Relaxed surfaces of S5Ge2Li12 (R-3m)

Miller indices refer to the conventional cell with roughly a = 4.0 Å, c = 130.3 Å. A slab's termination, or an adsorbate's site, needn't be the most stable one. Unless it was free, the lattice is the bulk crystal's, which may come from another functional.

A (0001) slab (4 Ge, 24 Li and 10 S atoms), relaxed in r2SCAN with the first 28 atoms held:
38
Lattice="4.0119 0 0 -2.006 3.4744 0 0 0 55.946" pbc="T T F"
Li 0 0 11.965
Li 2.006 1.158 13.614
S 0 0 14.432
Li 0 2.316 15.285
Li 0 0 16.853
Ge 0 2.316 18.262
Ge 0 0 19.408
Li 2.006 1.158 20.59
Li 0 0 22.212
S 2.006 1.158 23.039
Li 0 2.316 23.86
Li 2.006 1.158 25.506
S 0 2.316 26.328
Li 0 0 27.152
Li 0 2.316 28.794
S 0 0 29.618
Li 2.006 1.158 30.442
Li 0 0 32.083
S 2.006 1.158 32.908
Li 0 2.316 33.73
Li 2.006 1.158 35.376
S 0 2.316 36.197
Li 0 0 37.024
Li 0 2.316 38.646
Ge 0 0 39.828
Ge 2.006 1.158 40.974
Li 0 0 42.382
Li 2.006 1.158 43.951
Li 0 0 7.175
S 0 2.316 7.837
Li 2.006 1.158 8.695
Li 0 2.316 10.315
S 2.006 1.158 11.147
S 0 0 44.801
Li 0 2.316 45.627
Li 0 0 47.254
S 0 2.316 48.108
Li 2.006 1.158 48.771

A (01-12) slab (12 Ge, 72 Li and 30 S atoms), relaxed in r2SCAN:
114
Lattice="4.0119 0 0 0 43.5892 0 0 0 29.0442" pbc="T T F"
Li 0 35.661 7.501
Ge 0 32.906 7.563
Ge 2.006 31.535 8.115
Li 2.006 28.817 8.189
S 2.006 36.557 8.529
Li 2.006 34.159 8.588
Li 2.006 38.94 8.735
Li 0 25.565 9.183
S 0 27.966 9.2
Li 0 30.41 9.318
Li 0 37.286 9.729
S 0 39.752 9.798
Li 0 42.148 9.995
Li 2.006 22.241 10.096
S 2.006 24.648 10.142
Li 2.006 27.107 10.351
Ge 2.006 32.579 10.68
Li 2.006 35.62 10.815
Li 0 18.882 10.991
S 0 21.297 11.036
Li 2.006 40.512 11.004
S 2.006 42.988 11.035
Li 2.006 1.804 11.231
Li 0 23.76 11.269
Li 0 28.66 11.585
Ge 0 31.402 11.731
Li 2.006 15.507 11.883
S 2.006 17.929 11.93
Li 0 33.94 11.877
S 0 36.339 12.032
Li 0 38.829 12.089
Li 0 0.168 12.243
Li 2.006 20.4 12.16
S 0 2.655 12.273
Li 0 5.07 12.476
Li 2.006 25.325 12.525
Li 0 12.132 12.704
S 2.006 27.805 12.712
S 0 14.555 12.839
Li 2.006 30.253 12.992
Li 0 17.031 13.056
Li 2.006 37.121 13.228
S 2.006 39.591 13.282
Li 2.006 42.071 13.334
Li 2.006 8.312 13.422
Li 0 21.96 13.423
Li 2.006 3.42 13.482
S 2.006 5.922 13.535
Ge 2.006 10.827 13.626
S 0 24.43 13.626
Li 0 26.901 13.822
Li 2.006 13.676 13.949
Ge 0 32.263 14.234
Li 2.006 18.589 14.316
Li 0 35.399 14.301
S 2.006 21.056 14.522
Li 0 40.376 14.471
S 0 42.851 14.522
Li 0 1.736 14.573
Li 0 6.713 14.743
Li 2.006 23.523 14.728
Ge 0 9.849 14.81
Li 2.006 28.437 15.095
Li 0 15.211 15.222
S 0 17.682 15.418
Ge 2.006 31.285 15.418
S 2.006 36.19 15.509
Li 0 20.152 15.621
Li 2.006 33.801 15.622
Li 2.006 38.692 15.563
Li 2.006 0.041 15.71
S 2.006 2.521 15.762
Li 2.006 4.991 15.816
Li 0 25.081 15.989
Li 2.006 11.859 16.053
S 0 27.557 16.205
S 2.006 14.307 16.332
Li 0 29.981 16.34
Li 2.006 16.787 16.519
Li 0 37.042 16.568
S 0 39.457 16.772
Li 0 41.944 16.801
Li 2.006 21.712 16.884
Li 0 3.283 16.956
S 0 5.773 17.012
S 2.006 24.183 17.114
Li 0 8.172 17.168
Li 2.006 26.605 17.161
Ge 0 10.711 17.313
Li 0 13.453 17.46
Li 0 18.352 17.775
Li 2.006 40.308 17.813
Li 2.006 1.6 18.04
S 0 20.816 18.008
S 2.006 42.714 18.01
Li 0 23.23 18.053
Li 2.006 6.492 18.229
Ge 2.006 9.533 18.364
Li 2.006 15.005 18.693
S 2.006 17.464 18.902
Li 2.006 19.871 18.948
Li 0 43.553 19.049
S 0 2.36 19.246
Li 0 4.826 19.315
Li 0 11.702 19.726
S 0 14.146 19.844
Li 0 16.547 19.861
Li 2.006 3.173 20.309
S 2.006 5.556 20.515
Li 2.006 7.953 20.457
Ge 2.006 10.578 20.929
Li 2.006 13.295 20.855
Li 0 6.451 21.543
Ge 0 9.206 21.481

A (01-12) slab (12 Ge, 72 Li and 30 S atoms), relaxed in r2SCAN:
114
Lattice="4.0119 0 0 0 43.5892 0 0 0 29.0442" pbc="T T F"
Li 0 35.69 7.484
Ge 0 32.916 7.582
Ge 2.006 31.52 8.085
Li 2.006 28.799 8.154
S 2.006 36.589 8.492
Li 2.006 34.195 8.568
Li 2.006 38.976 8.708
Li 0 25.54 9.156
S 0 27.945 9.168
Li 0 30.384 9.308
Li 0 37.322 9.702
S 0 39.782 9.772
Li 0 42.177 9.986
Li 2.006 22.218 10.084
S 2.006 24.625 10.116
Li 2.006 27.081 10.319
Ge 2.006 32.578 10.626
Li 2.006 35.653 10.787
Li 0 18.868 10.998
S 0 21.281 11.031
Li 2.006 40.536 10.987
S 2.006 43.006 11.031
Li 2.006 1.82 11.244
Li 0 23.741 11.251
Li 0 28.632 11.554
Ge 0 31.4 11.697
Li 0 33.952 11.839
Li 2.006 15.503 11.908
S 2.006 17.923 11.943
S 0 36.369 11.989
Li 0 38.851 12.064
Li 0 0.18 12.247
Li 2.006 20.391 12.162
S 0 2.66 12.292
Li 0 5.072 12.511
Li 2.006 25.303 12.502
Li 0 12.135 12.732
S 2.006 27.771 12.678
S 0 14.558 12.868
Li 2.006 30.207 12.911
Li 0 17.031 13.074
Li 2.006 37.141 13.196
S 2.006 39.607 13.261
Li 2.006 42.081 13.328
Li 0 21.952 13.417
Li 2.006 3.418 13.506
Li 2.006 8.302 13.535
S 2.006 5.909 13.574
S 0 24.416 13.608
Ge 2.006 10.828 13.741
Li 0 26.882 13.798
Li 2.006 13.675 13.988
Ge 0 32.335 14.163
Li 2.006 18.594 14.327
Li 0 35.415 14.252
S 2.006 21.056 14.522
Li 0 40.381 14.457
S 0 42.851 14.522
Li 0 1.731 14.587
Li 2.006 23.518 14.717
Li 0 6.697 14.793
Ge 0 9.777 14.881
Li 2.006 28.437 15.056
Li 0 15.23 15.247
Ge 2.006 31.284 15.303
S 0 17.696 15.436
Li 2.006 33.81 15.509
S 2.006 36.203 15.47
Li 2.006 38.694 15.538
Li 0 20.161 15.627
Li 2.006 0.031 15.716
S 2.006 2.505 15.783
Li 2.006 4.971 15.848
Li 0 25.081 15.97
Li 2.006 11.905 16.133
S 0 27.555 16.177
Li 0 29.977 16.312
S 2.006 14.341 16.366
Li 2.006 16.809 16.543
Li 0 37.04 16.533
S 0 39.452 16.753
Li 0 41.932 16.798
Li 2.006 21.721 16.882
Li 0 3.261 16.98
S 0 5.743 17.055
S 2.006 24.19 17.101
Li 2.006 26.609 17.136
Li 0 8.16 17.205
Ge 0 10.712 17.347
Li 0 13.481 17.49
Li 0 18.371 17.793
Li 2.006 40.292 17.8
S 0 20.832 18.013
Li 0 23.244 18.046
S 2.006 42.695 18.013
Li 2.006 1.576 18.057
Li 2.006 6.459 18.257
Ge 2.006 9.535 18.418
Li 2.006 15.031 18.725
S 2.006 17.488 18.928
Li 2.006 19.895 18.96
Li 0 43.524 19.058
S 0 2.33 19.272
Li 0 4.79 19.342
Li 0 11.729 19.736
S 0 14.167 19.876
Li 0 16.572 19.888
Li 2.006 3.136 20.336
Li 2.006 7.917 20.476
S 2.006 5.523 20.552
Li 2.006 13.313 20.89
Ge 2.006 10.592 20.959
Ge 0 9.196 21.462
Li 0 6.422 21.561

A (10-11) slab (12 Ge, 72 Li and 30 S atoms), relaxed in r2SCAN with the first 66 atoms held:
114
Lattice="4.0119 0 0 -2.006 43.543 0 0 0 28.4434" pbc="T T F"
Li 2.006 5.788 11.31
Li 2.006 0.855 11.441
S 2.006 3.32 11.376
S 0 36.999 11.638
Li 0 39.464 11.573
Li 0 34.578 11.703
Li 0 29.221 11.845
Ge 0 32.024 11.771
S 0 21.818 12.042
Li 0 24.282 11.977
Li 0 19.353 12.108
Li 0 14.414 12.239
Ge 0 11.611 12.314
S 0 6.637 12.446
Li 0 9.058 12.382
Li 0 4.171 12.512
Li 2.006 42.781 12.643
S 2.006 40.316 12.709
Li 2.006 37.847 12.774
S 2.006 28.425 13.025
Li 2.006 30.874 12.96
Li 2.006 25.959 13.091
Li 2.006 21.025 13.222
S 2.006 18.56 13.287
Li 2.006 16.092 13.353
Ge 2.006 10.496 13.502
Li 2.006 7.52 13.581
Li 2.006 2.557 13.713
S 2.006 0.092 13.779
Li 0 41.171 13.844
Li 0 36.207 13.976
Ge 0 33.231 14.056
Li 0 27.635 14.204
Li 0 22.703 14.336
S 0 25.168 14.27
S 0 15.303 14.533
Li 0 17.769 14.467
Li 0 12.854 14.598
S 0 3.412 14.849
Li 0 5.881 14.783
Li 0 0.947 14.915
Li 2.006 39.557 15.046
S 2.006 37.091 15.111
Ge 2.006 32.117 15.244
Li 2.006 34.67 15.176
Li 2.006 29.313 15.318
Li 2.006 24.375 15.45
S 2.006 21.91 15.515
Li 2.006 19.445 15.581
Li 2.006 14.507 15.712
Ge 2.006 11.703 15.787
S 2.006 6.729 15.919
Li 2.006 9.15 15.855
Li 2.006 4.264 15.985
Li 0 42.873 16.116
Li 0 37.939 16.247
S 0 40.408 16.182
Li 0 30.966 16.433
S 0 28.517 16.498
Li 0 26.051 16.564
Li 0 21.117 16.695
Li 0 16.185 16.826
S 0 18.652 16.761
Ge 0 10.589 16.975
Li 0 7.613 17.054
Li 0 2.65 17.186
Li 0 35.986 7.232
Ge 0 33.192 7.601
S 2.006 36.956 8.148
Ge 2.006 31.819 8.162
Li 2.006 39.371 8.208
Li 2.006 34.572 8.413
Li 2.006 29.09 8.451
S 0 40.246 9.214
Li 0 37.792 9.309
Li 0 42.658 9.287
S 0 28.325 9.53
Li 0 30.772 9.498
Li 0 25.903 9.734
S 0 0.012 10.279
Li 0 2.42 10.372
Li 2.006 41.085 10.387
Li 2.006 36.194 10.507
Ge 2.006 33.108 10.585
Li 2.006 27.538 10.749
Li 2.006 12.604 10.828
S 2.006 25.074 10.777
Li 2.006 22.645 10.985
S 2.006 14.757 11.333
Li 2.006 41.308 17.18
S 0 0.176 17.281
Li 2.006 27.695 17.544
Li 2.006 22.828 17.753
S 2.006 25.273 17.789
Li 2.006 17.885 17.888
Li 2.006 12.728 18.115
Li 2.006 5.948 18.246
S 2.006 15.392 18.164
Li 2.006 1.072 18.266
S 2.006 3.487 18.346
Li 0 24.454 18.809
Li 0 19.596 18.969
S 0 22.028 19.023
Li 0 14.386 19.056
Li 0 9.14 19.187
Li 0 4.365 19.347
S 0 6.771 19.409
Ge 0 11.803 19.446
Li 2.006 21.274 20.024
Ge 2.006 10.482 20.112
Li 2.006 16.461 20.252
S 2.006 18.835 20.306
Li 2.006 7.711 20.366
Li 0 18.478 21.505

A (01-15) slab (12 Ge, 72 Li and 30 S atoms), relaxed in r2SCAN with the first 68 atoms held:
114
Lattice="4.0119 0 0 2.006 43.9111 0 0 0 28.603" pbc="T T F"
Li 2.006 17.45 11.265
Li 2.006 36.064 11.405
S 2.006 1.276 11.45
S 2.006 19.894 11.59
S 2.006 38.512 11.73
Li 2.006 3.724 11.776
Li 2.006 22.338 11.915
Ge 4.012 31.303 11.94
Li 4.012 14.033 11.979
Li 2.006 40.956 12.056
S 4.012 16.48 12.304
Li 4.012 34.254 12.332
Li 4.012 18.924 12.63
Li 2.006 27.235 12.567
Li 4.012 1.937 12.706
Li 2.006 10.639 12.696
Ge 2.006 30.015 12.937
S 4.012 4.382 13.032
S 2.006 13.067 13.019
Li 4.012 39.176 12.987
Li 2.006 15.512 13.344
Li 4.012 23.817 13.281
Li 2.006 32.547 13.274
S 4.012 41.62 13.312
Li 4.012 6.783 13.351
Li 2.006 0.153 13.637
S 4.012 26.262 13.606
S 2.006 34.947 13.593
Ge 4.012 9.314 13.688
Li 4.012 28.69 13.929
Li 2.006 37.392 13.918
Li 2.006 20.405 13.995
Li 4.012 12.094 14.058
Li 2.006 5.075 14.292
S 2.006 22.849 14.32
Li 2.006 25.296 14.646
Li 2.006 42.284 14.569
Ge 2.006 8.026 14.685
Li 4.012 16.991 14.709
Li 4.012 35.605 14.849
S 4.012 0.818 14.894
S 4.012 19.436 15.034
Li 4.012 3.266 15.22
S 4.012 38.053 15.174
Li 2.006 13.575 15.423
Li 4.012 21.88 15.359
Ge 2.006 30.845 15.384
Li 4.012 40.498 15.5
S 2.006 16.022 15.749
Li 2.006 33.796 15.776
Li 4.012 26.777 16.011
Li 4.012 10.181 16.14
Li 2.006 18.466 16.074
Li 2.006 1.479 16.15
Ge 4.012 29.557 16.381
Li 2.006 38.718 16.431
S 2.006 3.924 16.476
S 4.012 12.609 16.463
Li 2.006 23.359 16.725
Li 4.012 32.089 16.718
Li 2.006 6.324 16.795
Li 4.012 15.054 16.788
S 2.006 41.162 16.756
S 2.006 25.804 17.05
S 4.012 34.489 17.037
Ge 2.006 8.856 17.132
Li 2.006 43.606 17.082
Li 2.006 28.232 17.373
Li 2.006 38.789 7.011
Li 4.012 36.689 8.026
S 4.012 39.065 8.224
Li 4.012 41.454 8.756
Ge 2.006 31.798 8.948
Li 2.006 34.471 9.003
Li 4.012 27.65 9.204
Ge 4.012 30.376 9.376
Li 2.006 39.678 9.629
S 2.006 42.106 9.836
Li 2.006 24.298 9.962
Li 4.012 33.002 9.984
S 4.012 35.444 10.007
S 2.006 26.713 10.143
Li 4.012 0.564 10.334
Li 2.006 29.136 10.479
Li 4.012 37.882 10.524
Li 4.012 20.894 10.699
S 4.012 23.306 10.845
Li 4.012 25.748 11.22
Li 4.012 42.75 11.185
Li 4.012 19.945 17.43
Li 2.006 11.666 17.505
Li 4.012 4.527 17.723
S 4.012 22.399 17.789
Li 4.012 41.851 17.896
Li 4.012 24.811 17.973
Ge 4.012 7.598 18.132
Li 2.006 16.537 18.139
S 2.006 0.348 18.358
S 2.006 18.983 18.504
Li 2.006 2.759 18.656
Li 2.006 21.394 18.684
Li 4.012 13.134 18.852
S 4.012 15.572 19.218
Li 4.012 17.985 19.395
Li 4.012 1.026 19.5
Li 2.006 9.751 19.568
S 4.012 3.421 19.934
S 2.006 12.17 19.934
Li 4.012 5.804 20.044
Li 2.006 14.588 20.111
Ge 4.012 8.505 20.721
Li 4.012 11.24 20.877
Li 2.006 4.216 20.992
Ge 2.006 7.058 21.037
